Relaxed structures: F-43m ZnS(110) on P4/nmm LaSF(001)

5 cells of ZnS(110) on 6 of LaSF(001), with [1-11] along [120]; the film is strained by +0.9% and −4.9% in the plane and +1.0% along its normal. The learned potential PET-MAD placed the film on the substrate, for up to three pairs of terminations. DFT then relaxed up to 6 Å on each side of the interface, with the rest of the substrate held and the rest of the film rigid, and the same atoms of each slab alone.

The interface (36 F, 36 La, 86 S and 50 Zn atoms), relaxed in r2SCAN+rVV10:
208
Lattice="4.0386 8.0772 0 -8.0772 8.0772 0 0 0 51.84" pbc="T T F"
S -2.017 4.04 6.619
S -6.056 8.078 6.619
S -2.017 8.078 6.619
S 2.021 8.078 6.619
S -6.056 12.117 6.619
S -2.017 12.117 6.619
La 0.004 2.014 7.514
La -4.034 6.053 7.514
La 0.004 6.053 7.514
La -4.034 10.092 7.514
La 0.004 10.092 7.514
La -4.034 14.13 7.514
F -4.033 4.034 9.132
F 0.006 4.034 9.132
F -6.055 6.054 9.13
F -2.017 6.054 9.13
F 2.022 6.054 9.13
F -8.072 8.072 9.132
F -4.033 8.072 9.132
F 0.006 8.072 9.132
F -6.055 10.093 9.13
F -2.017 10.093 9.13
F 2.022 10.093 9.13
F -4.033 12.111 9.132
La -2.017 4.037 10.736
La -6.056 8.076 10.736
La -2.017 8.076 10.736
La 2.022 8.076 10.736
La -6.056 12.114 10.736
La -2.017 12.114 10.736
S 0 2.019 11.559
S -4.039 6.058 11.559
S 0 6.058 11.559
S -4.039 10.097 11.559
S 0 10.097 11.559
S -4.039 14.135 11.559
S -2.019 4.039 13.665
S 2.019 4.039 13.665
S -6.058 8.077 13.665
S -2.019 8.077 13.665
S 2.019 8.077 13.665
S -2.019 12.116 13.665
La 0 2.019 14.487
La -4.039 6.058 14.487
La 0 6.058 14.487
La -4.039 10.097 14.487
La 0 10.097 14.487
La -4.039 14.135 14.487
F 0 0 16.078
F -2.019 2.019 16.078
F -4.039 4.039 16.078
F 0 4.039 16.078
F -6.058 6.058 16.078
F -2.019 6.058 16.078
F 2.019 6.058 16.078
F -4.039 8.077 16.078
F 0 8.077 16.078
F -6.058 10.097 16.078
F -2.019 10.097 16.078
F -4.039 12.116 16.078
La -2.019 4.039 17.669
La 2.019 4.039 17.669
La -6.058 8.077 17.669
La -2.019 8.077 17.669
La 2.019 8.077 17.669
La -2.019 12.116 17.669
S 0 2.019 18.492
S -4.039 6.058 18.492
S 0 6.058 18.492
S -4.039 10.097 18.492
S 0 10.097 18.492
S -4.039 14.135 18.492
S -2.019 4.039 20.597
S 2.019 4.039 20.597
S -6.058 8.077 20.597
S -2.019 8.077 20.597
S 2.019 8.077 20.597
S -2.019 12.116 20.597
La 0.05 6.077 21.399
La -4 10.112 21.404
La -0.059 10.084 21.403
La -4.06 14.115 21.394
La -0.017 2.025 21.453
La -4.034 6.051 21.477
F 0.047 4.13 22.937
F 3.992 8.006 22.935
F -3.998 8.139 22.865
F -1.845 6.083 22.989
F 1.813 10.069 23.002
F -5.979 10.155 22.957
F -0.051 12.026 22.975
F -2.145 14.071 22.994
F 2.111 6.028 23.105
F -2.019 10.102 23.096
F 0.011 8.085 23.153
F -4.032 12.127 23.223
La -2.055 4.038 24.394
La -6.052 8.067 24.362
La -1.972 8.062 24.697
La 2.04 8.087 24.687
La -6.046 12.003 24.692
La -2.086 12.2 24.835
S -0.097 2.071 25.003
S -3.984 6.098 25.003
S 0.203 5.85 25.537
S -4.074 9.78 25.458
S -0.199 10.296 25.779
S -3.881 14.507 25.759
S 2.003 8.449 27.665
S -3.44 11.778 27.745
Zn 0.731 6.542 27.845
S -1.475 7.194 27.801
Zn -7.874 7.975 27.778
S -6.778 10.039 27.761
S -4.551 5.231 27.905
Zn -4.538 9.802 27.911
Zn -1.193 11.144 27.938
Zn -2.396 5.236 28.361
Zn 0.725 3.111 29.645
S 1.612 5.246 29.572
Zn 1.506 9.582 29.631
Zn -4.156 12.889 29.623
S -1.552 3.613 29.684
S -3.258 14.98 29.735
Zn -5.077 6.406 29.775
S -4.08 8.496 29.761
S -0.727 10.051 29.847
Zn -1.851 8.079 29.873
Zn -2.17 4.746 31.637
Zn 1.09 6.36 31.572
S 2.022 8.472 31.614
S -6.875 10.119 31.645
S -3.648 11.744 31.604
S -4.411 5.259 31.67
S -1.176 6.819 31.664
Zn -7.848 8.042 31.658
Zn -4.631 9.666 31.662
Zn -1.397 11.294 31.672
Zn 0.643 3.176 33.556
S -1.606 3.633 33.556
S 1.625 5.248 33.556
Zn -5.011 6.407 33.556
Zn -1.781 8.022 33.556
S -4.029 8.479 33.556
Zn 1.45 9.638 33.556
S -0.798 10.095 33.556
Zn -4.204 12.868 33.556
S -3.221 14.941 33.556
Zn -2.184 4.791 35.474
S -4.433 5.248 35.474
Zn 1.046 6.407 35.474
S -1.202 6.864 35.474
Zn -7.838 8.022 35.474
S 2.029 8.479 35.474
Zn -4.607 9.637 35.474
S -6.856 10.095 35.474
Zn -1.377 11.253 35.474
S -3.625 11.71 35.474
Zn 0.643 3.176 37.392
S -1.606 3.633 37.392
S 1.625 5.248 37.392
Zn -5.011 6.407 37.392
Zn -1.781 8.022 37.392
S -4.029 8.479 37.392
Zn 1.45 9.638 37.392
S -0.798 10.095 37.392
Zn -4.204 12.868 37.392
S -3.221 14.941 37.392
Zn -2.184 4.791 39.31
S -4.433 5.248 39.31
Zn 1.046 6.407 39.31
S -1.202 6.864 39.31
Zn -7.838 8.022 39.31
S 2.029 8.479 39.31
Zn -4.607 9.637 39.31
S -6.856 10.095 39.31
Zn -1.377 11.253 39.31
S -3.625 11.71 39.31
Zn 0.635 3.188 41.193
Zn -5.019 6.419 41.193
Zn -1.788 8.035 41.193
Zn 1.443 9.65 41.193
Zn -4.211 12.881 41.193
S -1.617 3.653 41.251
S 1.614 5.269 41.251
S -4.04 8.499 41.251
S -0.809 10.115 41.251
S -3.232 14.961 41.251
S -4.433 5.243 43.107
S -1.203 6.859 43.107
S 2.028 8.474 43.107
S -6.857 10.09 43.107
S -3.626 11.705 43.107
Zn -2.18 4.777 43.239
Zn 1.051 6.393 43.239
Zn -7.834 8.008 43.239
Zn -4.603 9.624 43.239
Zn -1.373 11.239 43.239
Zn 0.465 3.516 44.6
Zn -5.189 6.747 44.6
Zn -1.958 8.362 44.6
Zn 1.273 9.977 44.6
Zn -4.381 13.208 44.6
S -1.658 3.723 45.21
S 1.573 5.338 45.21
S -4.081 8.569 45.21
S -0.85 10.185 45.21
S -3.273 15.031 45.21

The strained slab of F-43m ZnS(110) alone (50 S and 50 Zn atoms), relaxed in r2SCAN+rVV10:
100
Lattice="4.0386 8.0772 0 -8.0772 8.0772 0 0 0 30.72" pbc="T T F"
S -4.483 5.344 6.572
S -1.252 6.96 6.572
S 1.979 8.575 6.572
S -6.906 10.19 6.571
S -3.675 11.806 6.572
Zn 0.068 0.281 7.179
Zn -2.355 5.128 7.179
Zn 0.875 6.743 7.179
Zn -4.779 9.974 7.179
Zn -1.548 11.589 7.179
Zn 0.648 3.162 8.55
Zn -5.005 6.393 8.551
Zn -1.775 8.008 8.551
Zn 1.456 9.624 8.551
Zn -4.198 12.854 8.55
S -1.604 3.629 8.682
S 1.626 5.244 8.682
S -4.028 8.475 8.682
S -0.797 10.091 8.682
S -3.22 14.937 8.682
S -4.442 5.269 10.542
S -1.211 6.884 10.542
S 2.02 8.5 10.542
S -6.865 10.115 10.542
S -3.634 11.731 10.542
Zn -2.189 4.803 10.597
Zn 1.042 6.419 10.597
Zn -7.843 8.034 10.597
Zn -4.613 9.649 10.597
Zn -1.382 11.265 10.597
Zn 0.648 3.173 12.484
S -1.601 3.63 12.484
S 1.63 5.245 12.484
Zn -5.006 6.404 12.484
Zn -1.776 8.019 12.484
S -4.024 8.476 12.484
Zn 1.455 9.635 12.484
S -0.793 10.092 12.484
Zn -4.199 12.866 12.484
S -3.216 14.938 12.484
Zn -2.179 4.788 14.402
S -4.428 5.245 14.402
Zn 1.051 6.404 14.402
S -1.197 6.861 14.402
Zn -7.833 8.019 14.402
S 2.034 8.476 14.402
Zn -4.603 9.635 14.402
S -6.851 10.092 14.402
Zn -1.372 11.25 14.402
S -3.62 11.707 14.402
Zn 0.648 3.173 16.32
S -1.601 3.63 16.32
S 1.63 5.245 16.32
Zn -5.006 6.404 16.32
Zn -1.776 8.019 16.32
S -4.024 8.476 16.32
Zn 1.455 9.635 16.32
S -0.793 10.092 16.32
Zn -4.199 12.866 16.32
S -3.216 14.938 16.32
Zn -2.179 4.788 18.238
S -4.428 5.245 18.238
Zn 1.051 6.404 18.238
S -1.197 6.861 18.238
Zn -7.833 8.019 18.238
S 2.034 8.476 18.238
Zn -4.603 9.635 18.238
S -6.851 10.092 18.238
Zn -1.372 11.25 18.238
S -3.62 11.707 18.238
Zn 0.64 3.186 20.121
Zn -5.014 6.416 20.121
Zn -1.783 8.032 20.121
Zn 1.448 9.647 20.121
Zn -4.206 12.878 20.121
S -1.612 3.65 20.179
S 1.619 5.266 20.179
S -4.035 8.496 20.179
S -0.804 10.112 20.179
S -3.228 14.958 20.179
S -4.429 5.24 22.035
S -1.198 6.856 22.035
S 2.033 8.471 22.035
S -6.852 10.087 22.035
S -3.621 11.702 22.035
Zn -2.175 4.774 22.167
Zn 1.055 6.39 22.167
Zn -7.829 8.005 22.167
Zn -4.599 9.621 22.167
Zn -1.368 11.236 22.167
Zn 0.47 3.513 23.529
Zn -5.184 6.744 23.529
Zn -1.953 8.359 23.529
Zn 1.278 9.974 23.529
Zn -4.376 13.205 23.529
S -1.653 3.72 24.138
S 1.578 5.335 24.138
S -4.076 8.566 24.138
S -0.845 10.182 24.138
S -3.268 15.028 24.138
